Relaxed structures from a DFT study of gaseous Zr(NEt2)4; name: tetrakis(diethylamido)zirconium

They can include metastable forms and fragments. An ion may have rearranged or come apart. Learned potentials proposed many of the starting structures.

The neutral form of Zr(NEt2)4 (16 C, 40 H, 4 N and 1 Zr atoms, singlet), relaxed in ωB97X-D3(BJ):
61
pbc="F F F"
Zr -0.135 0.103 0.048
C 3.095 0.725 2.644
C 2.459 1.46 1.461
N 1.805 0.581 0.511
C 2.689 -0.176 -0.371
C 3.378 0.651 -1.457
H 2.332 0.149 3.194
H 3.871 0.018 2.311
H 3.566 1.434 3.344
H 1.711 2.173 1.844
H 3.228 2.081 0.961
H 3.443 -0.739 0.213
H 2.088 -0.961 -0.874
H 2.629 1.113 -2.118
H 3.996 1.453 -1.025
H 4.036 0.018 -2.073
C -2.402 -2.506 1.783
C -1.754 -2.375 0.404
N -0.379 -1.89 0.437
C 0.618 -2.883 0.809
C 0.975 -3.846 -0.326
H -3.429 -2.899 1.704
H -2.443 -1.521 2.273
H -1.83 -3.187 2.433
H -1.812 -3.34 -0.135
H -2.36 -1.675 -0.201
H 0.279 -3.464 1.689
H 1.529 -2.356 1.136
H 1.383 -3.295 -1.188
H 0.091 -4.403 -0.677
H 1.727 -4.584 0
C -0.879 2.54 3.055
C -1.093 1.135 2.486
N -1.578 1.098 1.115
C -2.916 1.619 0.936
C -3.482 1.295 -0.441
H -0.241 3.137 2.384
H -1.836 3.071 3.166
H -0.402 2.497 4.047
H -1.769 0.568 3.159
H -0.124 0.588 2.535
H -2.941 2.718 1.084
H -3.587 1.195 1.714
H -3.538 0.207 -0.599
H -4.497 1.708 -0.55
H -2.852 1.712 -1.24
C 0.003 2.746 -1.681
C -0.292 1.608 -2.655
N -0.454 0.332 -1.978
C -0.818 -0.756 -2.873
C 0.33 -1.247 -3.76
H -0.807 2.864 -0.942
H 0.109 3.702 -2.217
H 0.94 2.567 -1.129
H -1.215 1.849 -3.224
H 0.522 1.568 -3.407
H -1.67 -0.448 -3.514
H -1.177 -1.605 -2.268
H 0.004 -2.083 -4.4
H 1.17 -1.597 -3.14
H 0.707 -0.449 -4.419

The cation of Zr(NEt2)4 (16 C, 40 H, 4 N and 1 Zr atoms, charge +1, doublet), relaxed in ωB97X-D3(BJ):
61
pbc="F F F"
Zr -0.308 0.108 -0.102
C 3.34 0.195 -1.059
C 2.938 -0.132 0.388
N 1.763 0.629 0.757
C 2.002 1.764 1.623
C 2.167 1.318 3.084
H 2.515 -0.013 -1.758
H 3.624 1.253 -1.159
H 4.205 -0.422 -1.341
H 2.691 -1.203 0.468
H 3.773 0.084 1.072
H 2.918 2.284 1.289
H 1.155 2.46 1.535
H 1.266 0.804 3.447
H 3.028 0.645 3.206
H 2.333 2.206 3.712
C -0.463 -3.113 2.531
C -1.27 -2.524 1.376
N -0.451 -1.828 0.388
C 0.493 -2.653 -0.369
C -0.13 -3.835 -1.108
H -1.133 -3.567 3.277
H 0.131 -2.331 3.033
H 0.229 -3.899 2.19
H -1.859 -3.318 0.886
H -2.007 -1.806 1.766
H 1.301 -3.024 0.29
H 0.994 -1.997 -1.111
H -0.991 -3.52 -1.716
H -0.476 -4.61 -0.408
H 0.613 -4.302 -1.774
C -1.45 2.156 3.101
C -1.593 0.879 2.274
N -1.78 1.094 0.841
C -2.994 1.816 0.484
C -3.367 1.613 -0.978
H -0.653 2.805 2.708
H -2.385 2.734 3.092
H -1.221 1.917 4.151
H -2.424 0.272 2.681
H -0.684 0.25 2.421
H -2.882 2.895 0.695
H -3.821 1.458 1.126
H -3.498 0.542 -1.204
H -4.309 2.13 -1.212
H -2.593 2.009 -1.652
C 0.344 2.678 -1.589
C -0.023 1.666 -2.671
N -0.269 0.343 -2.11
C -0.619 -0.668 -3.108
C 0.551 -1.14 -3.969
H -0.436 2.757 -0.81
H 0.46 3.685 -2.015
H 1.304 2.421 -1.112
H -0.92 2.017 -3.217
H 0.795 1.63 -3.413
H -1.421 -0.269 -3.756
H -1.059 -1.532 -2.585
H 0.212 -1.891 -4.7
H 1.339 -1.604 -3.353
H 1.006 -0.313 -4.535

The anion of Zr(NEt2)4 (16 C, 40 H, 4 N and 1 Zr atoms, charge -1, doublet), relaxed in ωB97X-D3(BJ):
61
pbc="F F F"
Zr -0.025 -0.119 0.148
C 1.956 3.188 -1.486
C 1.11 1.925 -1.708
N -0.034 1.782 -0.837
C -1.084 2.725 -1.134
C -2.404 2.353 -0.463
H 1.37 4.099 -1.69
H 2.305 3.238 -0.443
H 2.839 3.201 -2.149
H 0.803 1.896 -2.782
H 1.77 1.045 -1.569
H -0.82 3.763 -0.825
H -1.254 2.791 -2.237
H -2.746 1.358 -0.789
H -3.191 3.087 -0.71
H -2.297 2.313 0.63
C 4.048 0.805 0.644
C 2.725 0.762 1.425
N 1.875 -0.363 1.121
C 2.392 -1.619 1.615
C 1.277 -2.652 1.776
H 4.641 1.701 0.904
H 3.853 0.825 -0.44
H 4.667 -0.082 0.858
H 2.164 1.689 1.212
H 2.972 0.797 2.516
H 2.884 -1.475 2.606
H 3.184 -2.051 0.957
H 0.54 -2.309 2.517
H 0.74 -2.8 0.823
H 1.675 -3.632 2.091
C -2.051 -0.467 -3.173
C -1.805 -1.399 -1.974
N -0.44 -1.442 -1.493
C 0.472 -1.952 -2.493
C 1.846 -2.286 -1.918
H -3.13 -0.378 -3.393
H -1.653 0.537 -2.952
H -1.554 -0.834 -4.086
H -2.451 -1.064 -1.143
H -2.171 -2.42 -2.244
H 0.619 -1.239 -3.338
H 0.054 -2.873 -2.965
H 2.544 -2.594 -2.716
H 1.777 -3.103 -1.184
H 2.277 -1.419 -1.392
C -3.81 -1.524 1.529
C -2.291 -1.704 1.679
N -1.527 -0.48 1.632
C -1.763 0.376 2.772
C -0.637 1.397 2.944
H -4.33 -2.498 1.517
H -4.042 -0.994 0.59
H -4.228 -0.93 2.359
H -1.935 -2.366 0.869
H -2.107 -2.259 2.633
H -1.835 -0.227 3.708
H -2.732 0.926 2.706
H 0.32 0.884 3.126
H -0.839 2.084 3.783
H -0.514 2.006 2.032
